Relaxed structures: Cmce KO(111) on P-1 In4Sn3O12(001)

2 cells of KO(111) on 2 of In4Sn3O12(001), with [11-2] along [110]; the film is strained by +0.6% and −1.3% in the plane and +0.4% along its normal. The learned potential PET-MAD placed the film on the substrate, for up to three pairs of terminations. DFT then relaxed up to 6 Å on each side of the interface, with the rest of the substrate held and the rest of the film rigid, and the same atoms of each slab alone.

The interface (32 In, 40 K, 136 O and 24 Sn atoms), relaxed in r2SCAN+rVV10:
232
Lattice="5.1666 6.1835 0 -7.1886 6.1835 0 0 0 57.6" pbc="T T F"
O -3.081 6.325 6.987
O 3.097 6.325 6.987
Sn -1.984 1.909 7.733
Sn -2.995 8.092 7.733
O -4.879 8.782 7.761
O 1.298 8.782 7.761
O -1.381 3.777 7.882
O -2.392 9.961 7.882
In -3.779 4.721 8.164
In 2.399 4.721 8.164
O -5.621 5.727 8.542
O 0.556 5.727 8.542
In -5.889 7.658 9.327
In 0.289 7.658 9.327
O -0.847 1.602 9.368
O -1.858 7.786 9.368
Sn -0.599 4.452 9.724
Sn -1.61 10.636 9.724
O -2.618 5.099 9.893
O 3.56 5.099 9.893
O 1.194 3.542 9.988
O 0.183 9.726 9.988
O -4.294 7.723 10.845
O 1.884 7.723 10.845
O -6.665 6.222 10.954
O -0.487 6.222 10.954
Sn -2.489 6.831 11.08
Sn 3.688 6.831 11.08
O -1.264 3.483 11.478
In -3.429 3.615 11.534
In 2.749 3.615 11.534
O -2.275 9.666 11.478
O -3.661 5.556 12.328
O 2.516 5.557 12.328
In -5.51 6.755 12.633
In 0.668 6.755 12.633
O 1.407 2.712 12.898
O 0.396 8.895 12.898
O -0.872 1.214 12.967
O -1.883 7.397 12.967
Sn -0.503 3.192 13.407
Sn -1.514 9.376 13.407
O -0.277 5.202 13.786
O -1.288 11.385 13.786
O -2.438 3.563 14.032
O -3.449 9.746 14.032
In -2.633 5.768 14.221
In 3.544 5.768 14.221
O -4.476 7.008 14.54
O 1.701 7.008 14.54
O 0.315 2.927 15.293
Sn -4.785 8.856 15.346
Sn 1.392 8.856 15.346
O -0.696 9.111 15.293
In -5.759 5.586 15.828
In 0.419 5.586 15.828
O -3.869 4.69 16.006
O 2.308 4.69 16.006
O -1.661 6.209 16.01
O 4.517 6.209 16.01
O -2.318 2.848 16.907
O -5.538 7.512 16.903
O 0.64 7.512 16.903
O -3.329 9.031 16.907
In -0.429 1.951 17.084
In -1.44 8.135 17.084
O -0.325 4.611 17.619
Sn -2.413 4.865 17.566
Sn 3.765 4.865 17.566
O -1.336 10.794 17.619
O -2.722 6.713 18.372
O 3.455 6.713 18.372
In -4.565 7.953 18.692
In 1.612 7.953 18.692
O -3.75 3.975 18.88
O 2.428 3.975 18.88
O 0.267 2.336 19.127
O -0.744 8.519 19.127
Sn 0.493 4.346 19.505
Sn -0.518 10.529 19.505
O -5.316 6.324 19.945
O 0.862 6.324 19.945
O -1.417 4.826 20.015
O -2.428 11.009 20.015
In -0.678 0.782 20.28
In -1.689 6.966 20.28
O -3.55 8.162 20.592
O 2.628 8.162 20.592
In -2.761 3.92 21.362
O 1.243 4.09 21.426
In -3.773 10.104 21.362
O 0.232 10.274 21.426
Sn -4.705 6.848 21.871
Sn 1.473 6.848 21.871
O 0.477 1.328 21.973
O -2.873 6 22.019
O 3.305 6 22.019
O -0.534 7.511 21.973
O -1.232 3.953 22.971
O -4.581 8.625 23.017
O 1.596 8.625 23.017
O -2.243 10.136 22.971
Sn 0.6 3.104 23.119
Sn -0.411 9.287 23.119
O -5.347 5.862 23.565
O 0.83 5.862 23.565
In -1.343 6.032 23.628
In 4.834 6.032 23.628
O -0.555 1.79 24.399
O -1.566 7.974 24.399
In -2.416 2.986 24.711
In -3.427 9.17 24.711
O 1.211 3.628 25.045
O -2.688 5.126 24.976
O 3.49 5.126 24.976
O 0.2 9.812 25.045
Sn -4.599 5.627 25.465
Sn 1.574 5.621 25.477
O -4.327 7.592 25.914
O 1.887 7.575 25.912
O -6.541 6.027 25.993
O -0.367 6.036 26.018
In 0.426 2.04 26.296
In -0.603 8.228 26.287
O -1.469 3.238 26.687
O -2.488 9.404 26.676
Sn -1.735 5.155 27.227
Sn -2.748 11.334 27.19
O 2.413 5.114 27.32
O -3.766 5.165 27.306
O -0.832 0.922 28.013
O 0.398 8.591 28.031
O 1.385 2.412 28.078
O -1.862 7.112 28.063
In -3.756 8.005 28.078
In 2.45 8.005 28.074
O -1.473 11.207 28.734
O -0.427 5.097 28.769
In -4.651 4.407 29.073
In 1.568 4.415 29.141
O -2.755 3.551 29.472
Sn -0.333 7.268 29.545
Sn 0.613 1.082 29.576
O -4.628 6.613 29.606
O 1.604 6.648 29.607
O -3.779 9.631 29.569
O 0.395 2.991 30.44
O -0.468 9.158 30.439
In -1.281 4.289 30.701
In -2.202 10.36 30.718
O 4.96 6.245 31.035
O -1.103 6.34 31.121
K -3.475 7.083 31.963
K 1.317 8.706 32.379
O -2.588 9.623 32.668
K 1.122 3.399 32.838
O -1.55 3.851 32.794
O -2.596 4.616 33.55
K 4.524 6.102 33.477
O -5.243 7.362 33.662
O -1.488 9.55 33.69
K -0.483 6.321 33.753
O 1.948 5.48 34.015
O 2.079 6.935 34.225
O 1.031 1.586 34.763
K -3.903 9.257 34.775
K -4.908 5.289 34.966
K -1.462 2.562 35.174
K -1.12 8.832 36.445
K 2.323 5.785 36.524
K 1.268 2.065 37.24
K -2.291 5.24 37.176
O -0.05 6.607 37.155
O -3.528 9.694 37.241
O -1.287 1.447 37.707
O -4.824 4.533 37.65
O -1.154 2.935 37.849
O -4.748 6.027 37.849
O 2.786 3.932 38.38
O -0.809 7.024 38.38
K 1.495 8.437 38.396
K -2.1 11.529 38.396
K 0.372 4.78 39.095
K -3.222 7.872 39.095
K -0.987 1.871 40.315
K -4.582 4.962 40.315
K 3.06 4.403 41.009
K -0.534 7.495 41.009
O 1.772 8.903 41.033
O -1.822 11.995 41.033
O 0.541 3.719 41.563
O -3.054 6.811 41.563
O 0.612 5.221 41.709
O -2.983 8.313 41.709
O 4.551 6.219 42.24
O 0.957 9.31 42.24
K -1.906 4.54 42.257
K -5.5 7.631 42.257
K 2.138 7.066 42.955
K -1.456 10.158 42.955
K 0.778 4.157 44.175
K -2.816 7.248 44.175
K -0.341 0.506 44.87
K -3.935 3.598 44.87
O -1.629 5.006 44.893
O -5.223 8.098 44.893
O 2.306 6.005 45.423
O -1.288 9.097 45.423
O 2.377 7.507 45.57
O -1.217 10.599 45.57
O 1.155 2.346 46.087
O -2.439 5.438 46.087
K -0.125 6.816 46.111
K -3.719 9.907 46.111
K -1.264 3.183 46.799
K -4.858 6.275 46.799
K 2.62 6.446 48.022
K -0.974 9.538 48.022
K 1.419 2.79 48.702
K -2.176 5.881 48.702
O 0.18 7.273 48.761
O -3.414 10.365 48.761
O -1.111 2.136 49.228
O -4.705 5.228 49.228
O -0.978 3.626 49.388
O -4.572 6.718 49.388
O 2.975 4.587 49.979
O -0.619 7.679 49.979
K 1.681 9.136 50.023
K -1.913 12.228 50.023
K 0.56 5.426 50.55
K -3.035 8.518 50.55

The strained slab of Cmce KO(111) alone (40 K and 40 O atoms), relaxed in r2SCAN+rVV10:
80
Lattice="5.1666 6.1835 0 -7.1886 6.1835 0 0 0 32" pbc="T T F"
K 0.694 3.547 7.08
K -2.9 6.639 7.08
K 4.747 6.004 7.603
K 1.153 9.096 7.603
O -1.713 4.386 7.668
O -5.307 7.477 7.668
O 2.242 5.334 8.23
O -1.353 8.426 8.23
O 2.369 6.825 8.378
O -1.226 9.917 8.378
O 1.048 1.703 8.856
O -2.546 4.795 8.856
K -0.16 6.181 8.926
K -3.755 9.273 8.926
K -1.381 2.519 9.61
K -4.976 5.611 9.61
K 2.527 5.788 10.825
K -1.067 8.879 10.825
K 1.38 2.158 11.512
K -2.215 5.25 11.512
O 0.102 6.627 11.543
O -3.492 9.719 11.543
O -1.147 1.473 12.067
O -4.742 4.565 12.067
O -1.044 2.966 12.209
O -4.638 6.058 12.209
O 2.896 3.963 12.74
O -0.698 7.055 12.74
K 1.605 8.468 12.757
K -1.989 11.56 12.757
K 0.483 4.811 13.455
K -3.111 7.903 13.455
K -0.877 1.902 14.675
K -4.471 4.993 14.675
K 3.171 4.435 15.37
K -0.423 7.526 15.37
O 1.882 8.934 15.393
O -1.712 12.026 15.393
O 0.651 3.75 15.923
O -2.943 6.842 15.923
O 0.722 5.252 16.07
O -2.872 8.344 16.07
K -1.796 4.571 16.618
O 4.662 6.25 16.601
K -5.39 7.662 16.618
O 1.067 9.341 16.601
K 2.248 7.098 17.316
K -1.346 10.189 17.316
K 0.889 4.188 18.536
K -2.706 7.28 18.536
K -0.23 0.537 19.231
K -3.824 3.629 19.231
O -1.519 5.037 19.254
O -5.113 8.129 19.254
O 2.417 6.036 19.784
O -1.178 9.128 19.784
O 2.488 7.538 19.931
O -1.106 10.63 19.931
O 1.266 2.377 20.448
O -2.328 5.469 20.448
K -0.015 6.847 20.472
K -3.609 9.938 20.472
K -1.153 3.214 21.16
K -4.747 6.306 21.16
K 2.73 6.477 22.383
K -0.864 9.569 22.383
K 1.529 2.821 23.062
K -2.065 5.912 23.062
O 0.291 7.305 23.121
O -3.304 10.396 23.121
O -1.001 2.168 23.589
O -4.595 5.259 23.589
O -0.868 3.658 23.748
O -4.462 6.749 23.748
O 3.086 4.618 24.34
O -0.508 7.71 24.34
K -3.375 2.984 24.383
K -6.97 6.076 24.383
K 0.67 5.458 24.911
K -2.924 8.549 24.911

The interface (32 In, 40 K, 136 O and 24 Sn atoms), relaxed in r2SCAN+rVV10:
232
Lattice="5.1666 6.1835 0 -7.1886 6.1835 0 0 0 57.6" pbc="T T F"
O -6.968 6.441 7.222
O -0.79 6.442 7.222
O -4.301 7.819 7.353
O 1.877 7.819 7.353
Sn -2.446 7.242 7.756
Sn 3.732 7.242 7.756
O -1.175 3.173 7.953
O -2.186 9.357 7.953
In -3.239 3.551 8.26
In 2.939 3.552 8.26
O -3.585 5.561 8.562
O 2.593 5.561 8.562
In -5.605 6.718 8.796
In 0.573 6.718 8.796
O 1.408 2.676 9.354
O 0.397 8.859 9.354
O -0.877 1.22 9.724
O -1.887 7.404 9.724
Sn -0.455 3.22 9.885
Sn -1.466 9.403 9.885
O -0.201 5.202 10.123
O -1.212 11.386 10.123
O -2.459 3.621 10.443
O -3.47 9.805 10.443
In -2.764 5.779 10.703
In 3.414 5.779 10.703
O -4.552 6.997 10.892
O 1.626 6.997 10.892
O 0.324 3.021 11.775
Sn -4.796 8.829 11.763
Sn 1.382 8.829 11.763
O -0.687 9.204 11.775
In -5.782 5.579 12.204
In 0.395 5.579 12.204
O -3.869 4.69 12.416
O 2.308 4.69 12.416
O -1.661 6.209 12.421
O 4.517 6.209 12.421
O -2.318 2.848 13.317
O -5.538 7.512 13.313
O 0.64 7.512 13.313
O -3.329 9.031 13.317
In -0.429 1.951 13.495
In -1.44 8.135 13.495
O -0.325 4.611 14.03
Sn -2.413 4.865 13.977
Sn 3.765 4.865 13.977
O -1.336 10.794 14.03
O -2.722 6.713 14.783
O 3.455 6.713 14.783
In -4.565 7.953 15.102
In 1.612 7.953 15.102
O -3.75 3.975 15.291
O 2.428 3.975 15.291
O 0.267 2.336 15.538
O -0.744 8.519 15.538
Sn 0.493 4.346 15.916
Sn -0.518 10.529 15.916
O -1.417 4.826 16.425
O -5.316 6.324 16.356
O 0.862 6.324 16.356
O -2.428 11.009 16.425
In -0.678 0.782 16.691
In -1.689 6.966 16.691
O -3.55 8.162 17.003
O 2.628 8.162 17.003
In -2.761 3.92 17.773
O 1.243 4.09 17.836
In -3.773 10.104 17.773
O 0.232 10.274 17.836
Sn -4.705 6.848 18.282
Sn 1.473 6.848 18.282
O 0.477 1.328 18.384
O -2.873 6 18.43
O 3.305 6 18.43
O -0.534 7.511 18.384
O -1.232 3.953 19.382
O -4.581 8.625 19.428
O 1.596 8.625 19.428
O -2.243 10.136 19.382
Sn 0.6 3.104 19.53
Sn -0.411 9.287 19.53
O -5.347 5.862 19.976
O 0.83 5.862 19.976
In -1.343 6.032 20.039
In 4.834 6.032 20.039
O -0.555 1.79 20.809
O -1.566 7.974 20.809
In -2.416 2.986 21.121
In -3.427 9.17 21.121
O -2.688 5.126 21.387
O 3.49 5.126 21.387
O 1.211 3.628 21.456
O 0.2 9.812 21.456
Sn -4.597 5.607 21.896
Sn 1.58 5.607 21.896
O -4.371 7.616 22.274
O 1.806 7.616 22.274
O -6.532 5.978 22.521
O -0.355 5.978 22.521
In 0.461 1.999 22.71
In -0.55 8.183 22.71
O -1.382 3.239 23.029
O -2.393 9.423 23.029
Sn -1.692 5.087 23.835
O -3.78 5.342 23.782
O 2.398 5.342 23.782
Sn -2.703 11.271 23.835
In -3.676 8.001 24.317
In 2.502 8.001 24.317
O -0.776 0.921 24.495
O 1.433 2.44 24.499
O -1.787 7.104 24.495
O 0.422 8.623 24.499
O -2.446 3.742 25.388
O -0.244 5.246 25.402
O -3.479 9.941 25.381
O -1.261 11.424 25.417
In -4.509 4.363 25.566
In 1.662 4.383 25.601
Sn 0.695 1.12 26.049
O -4.421 6.917 25.996
Sn -0.307 7.275 26.037
O 1.766 6.943 26.068
O 0.408 2.957 26.921
O -0.592 9.105 26.916
In -2.379 10.348 27.092
In -1.417 4.115 27.167
O -1.656 6.314 27.376
O 4.493 6.335 27.377
O -3.882 4.73 27.632
O 2.271 4.752 27.715
Sn -3.655 6.711 27.873
Sn 2.524 6.739 27.993
O -3.266 8.718 28.084
O -2.245 2.534 28.254
O -5.532 7.227 28.336
O 0.639 7.226 28.438
In 1.469 3.208 28.932
In 0.475 9.372 28.888
O -1.573 10.545 29.233
O -0.587 4.367 29.34
In 0.127 0.206 29.471
In -0.897 6.363 29.507
O -2.987 6.761 29.839
O 3.222 6.741 29.978
Sn -2.666 8.867 30.022
O 0.216 2.104 30.29
Sn -1.716 2.726 30.322
O -0.83 8.264 30.418
O -3.512 3.495 30.541
O 2.851 3.423 30.631
K -3.405 5.534 32.141
O -1.405 2.932 32.42
K 1.165 2.53 32.527
K 4.081 5.36 32.546
K 0.765 7.971 32.563
O -5.545 6.278 33.19
O -2.431 3.416 33.387
O -1.65 7.21 33.629
O -1.463 8.658 33.79
O 2.118 4.421 33.885
O 2.039 5.889 33.995
K -0.39 5.022 34.111
O -6.379 6.763 34.31
K -3.905 8.178 34.426
K -1.511 1.449 34.947
K -0.29 10.614 34.954
K -1.234 7.699 36.229
K 2.314 4.727 36.358
K -2.432 4.139 36.93
K -6.021 7.216 36.929
O -0.143 5.465 36.953
O -3.682 8.589 36.983
O 0.229 9.617 37.45
O 3.815 6.531 37.496
O -1.264 1.834 37.624
O -4.859 4.926 37.624
O -0.919 5.923 38.155
K 1.384 7.336 38.172
O -4.513 9.015 38.155
K -2.21 10.428 38.172
K 0.262 3.679 38.871
K -3.332 6.771 38.871
K 4.069 6.953 40.09
K 0.474 10.045 40.09
K -0.644 6.394 40.785
O 1.662 7.802 40.808
K -4.239 9.486 40.785
O -1.933 10.894 40.808
O 0.43 2.618 41.338
O -3.164 5.71 41.338
O 0.501 4.12 41.485
O -3.093 7.212 41.485
K -2.017 3.439 42.033
K -5.611 6.53 42.033
O 0.846 8.21 42.016
O -2.748 11.301 42.016
K 2.028 5.966 42.731
K -1.567 9.057 42.731
K 0.668 3.056 43.951
K -2.927 6.148 43.951
K 1.121 8.681 44.646
K -2.473 11.772 44.646
O -1.739 3.905 44.669
O -5.334 6.997 44.669
O 2.196 4.905 45.199
O -1.399 7.996 45.199
O 2.267 6.407 45.346
O -1.327 9.498 45.346
O -2.549 4.337 45.863
K -0.235 5.715 45.887
O -6.144 7.429 45.863
K -3.83 8.807 45.887
K -1.374 2.083 46.575
K -4.968 5.174 46.575
K 2.509 5.346 47.798
K -1.085 8.437 47.798
K 1.308 1.689 48.478
K -2.286 4.781 48.478
O 0.07 6.173 48.536
O -3.524 9.264 48.536
O 3.945 7.219 49.004
O 0.351 10.311 49.004
O -1.088 2.526 49.163
O -4.683 5.617 49.163
O 2.865 3.486 49.755
O -0.729 6.578 49.755
K 1.57 8.036 49.798
K -2.024 11.128 49.798
K 0.449 4.326 50.326
K -3.145 7.417 50.326

The interface (32 In, 40 K, 136 O and 24 Sn atoms), relaxed in r2SCAN+rVV10:
232
Lattice="5.1666 6.1835 0 -7.1886 6.1835 0 0 0 57.6" pbc="T T F"
O -1.73 5.146 7.277
O -2.741 11.33 7.277
O -5.382 6.696 7.532
O 0.795 6.696 7.532
In -3.459 5.996 7.665
In 2.718 5.996 7.665
O -2.271 2.102 8.078
O -3.282 8.286 8.078
Sn 1.921 2.302 8.453
Sn 0.911 8.485 8.453
O -4.709 4.237 8.604
O 1.469 4.237 8.604
In -0.516 5.463 8.894
In -1.526 11.647 8.894
O 0.368 1.51 9.473
O -0.643 7.693 9.473
O -2.88 6.157 9.747
O 3.297 6.157 9.747
Sn -1.524 1.959 9.992
Sn -2.535 8.143 9.992
O -1.188 3.924 10.346
O -2.199 10.108 10.346
O -4.518 8.646 10.453
O 1.659 8.647 10.453
In -3.836 4.613 10.748
In 2.342 4.613 10.748
O -5.666 5.729 10.963
O 0.511 5.729 10.963
In -5.874 7.653 11.815
In 0.303 7.653 11.815
O -0.84 1.75 11.925
O -1.851 7.933 11.925
Sn -0.62 4.428 12.287
Sn -1.631 10.612 12.287
O -2.617 5.096 12.407
O 3.561 5.096 12.407
O 1.222 3.585 12.452
O 0.211 9.768 12.452
O -6.664 6.21 13.45
O -0.486 6.21 13.45
O -4.326 7.721 13.404
O 1.852 7.721 13.404
Sn -2.494 6.873 13.552
Sn 3.684 6.873 13.552
O -1.253 3.447 13.998
O -2.264 9.631 13.998
In -3.426 3.617 14.062
In 2.752 3.617 14.062
O -3.649 5.559 14.832
O 2.529 5.559 14.832
In -5.51 6.755 15.144
In 0.668 6.755 15.144
O 1.407 2.712 15.409
O 0.396 8.895 15.409
O -0.872 1.214 15.478
O -1.883 7.397 15.478
Sn -0.503 3.192 15.918
Sn -1.514 9.376 15.918
O -0.277 5.202 16.297
O -1.288 11.385 16.297
O -2.438 3.563 16.543
O -3.449 9.746 16.543
In -2.633 5.768 16.732
In 3.544 5.768 16.732
O -4.476 7.008 17.051
O 1.701 7.008 17.051
O 0.315 2.927 17.804
O -0.696 9.111 17.804
Sn -4.785 8.856 17.857
Sn 1.392 8.856 17.857
In -5.759 5.586 18.34
In 0.419 5.586 18.34
O -3.869 4.69 18.517
O 2.308 4.69 18.517
O -1.661 6.209 18.521
O 4.517 6.209 18.521
O -2.318 2.848 19.418
O -5.538 7.512 19.414
O 0.64 7.512 19.414
O -3.329 9.031 19.418
In -0.429 1.951 19.595
In -1.44 8.135 19.595
O -0.325 4.611 20.131
Sn -2.413 4.865 20.077
Sn 3.765 4.865 20.077
O -1.336 10.794 20.131
O -2.722 6.713 20.883
O 3.455 6.713 20.883
In -4.565 7.953 21.203
In 1.612 7.953 21.203
O -3.75 3.975 21.392
O 2.428 3.975 21.392
O 0.267 2.336 21.638
O -0.744 8.519 21.638
Sn 0.493 4.346 22.016
Sn -0.518 10.529 22.016
O -1.417 4.826 22.526
O -5.316 6.324 22.457
O 0.862 6.324 22.457
O -2.428 11.009 22.526
In -0.678 0.782 22.791
In -1.689 6.966 22.791
O -3.55 8.162 23.103
O 2.628 8.162 23.103
In -2.761 3.92 23.873
O 1.243 4.09 23.937
In -3.773 10.104 23.873
O 0.232 10.274 23.937
Sn -4.705 6.848 24.383
Sn 1.473 6.848 24.383
O 0.477 1.328 24.485
O -2.873 6 24.531
O 3.305 6 24.531
O -0.534 7.511 24.485
O -1.233 3.942 25.51
O -4.583 8.626 25.524
O 1.586 8.626 25.521
O -2.266 10.146 25.513
Sn 0.616 3.115 25.647
Sn -0.426 9.299 25.631
O -5.341 5.819 26.019
O 0.873 5.787 26.007
In -1.304 6.053 26.109
In 4.854 6.065 26.114
O -0.504 1.804 26.984
O -1.587 7.987 26.95
In -2.366 2.876 27.201
In -3.432 9.097 27.243
O -2.719 5.057 27.452
O 3.493 5.107 27.512
O 0.139 9.81 27.549
O 1.231 3.609 27.587
Sn -4.667 5.584 27.951
Sn 1.529 5.592 27.973
O -0.398 5.971 28.31
O -4.336 7.554 28.3
O 1.815 7.579 28.273
O -6.546 5.974 28.478
In -0.557 8.241 28.904
In 0.594 2.026 28.987
O -1.505 3.305 29.369
Sn -1.927 5.222 29.381
O -2.559 9.467 29.388
Sn 4.222 5.239 29.485
O -3.892 5.417 29.865
O 2.22 5.395 29.918
O -0.881 0.895 30.238
O -1.717 6.945 30.311
In 2.372 7.882 30.43
In -3.67 7.674 30.53
O 0.511 8.629 30.569
O 1.671 2.296 30.713
K -4.533 4.44 32.113
K 2.766 4.157 32.444
K -0.109 1.482 32.509
K -0.212 6.927 32.476
O -3.261 7.819 32.705
O 2.534 8.197 32.672
O -1.553 11.363 33.043
O -2.733 6.598 33.401
O 1.465 8.648 33.627
O 0.75 3.405 33.809
K -1.664 4.19 33.979
O 0.812 4.872 33.954
O -2.36 11.759 34.212
K -5.156 7.064 34.285
K -1.536 9.334 34.562
K 2.524 6.545 34.837
K 1.091 3.647 36.248
K -2.466 6.628 36.168
K 1.51 9.193 36.672
O -1.377 4.398 36.774
O -4.878 7.494 36.834
K -2.055 12.264 36.784
O -1.021 8.523 37.241
O 2.617 5.426 37.373
O 2.695 6.915 37.472
O -0.899 10.007 37.472
O -2.127 4.821 38.003
K 0.177 6.234 38.02
O -5.721 7.913 38.003
K -3.417 9.326 38.02
K -0.945 2.577 38.718
K -4.54 5.669 38.718
K 2.861 5.851 39.938
K -0.733 8.943 39.938
K 1.743 2.2 40.633
K -1.852 5.292 40.633
O 0.454 6.7 40.656
O -3.14 9.792 40.656
O -0.777 1.516 41.186
O -4.372 4.608 41.186
O -0.706 3.018 41.333
O -4.3 6.11 41.333
O 3.233 4.016 41.864
O -0.361 7.107 41.864
K 1.942 8.52 41.88
K -1.652 11.612 41.88
K 0.82 4.863 42.579
K -2.774 7.955 42.579
K -0.54 1.954 43.799
K -4.134 5.045 43.799
O -2.947 2.803 44.517
K 3.508 4.487 44.494
O -6.541 5.894 44.517
K -0.086 7.578 44.494
O 0.988 3.802 45.047
O -2.606 6.894 45.047
O 1.06 5.304 45.194
O -2.535 8.396 45.194
O -0.162 0.143 45.711
O -3.757 3.235 45.711
K -1.443 4.613 45.734
K -5.037 7.704 45.734
K 2.585 7.164 46.422
K -1.009 10.256 46.422
K 1.302 4.243 47.645
K -2.292 7.335 47.645
K 0.101 0.586 48.325
K -3.494 3.678 48.325
O -1.138 5.07 48.384
O -4.732 8.162 48.384
O 2.738 6.117 48.852
O -0.857 9.209 48.852
O 2.871 7.607 49.011
O -0.723 10.699 49.011
O 1.658 2.384 49.602
O -1.937 5.476 49.602
K 0.363 6.933 49.646
K -3.231 10.025 49.646
K -0.758 3.223 50.174
K -4.353 6.315 50.174
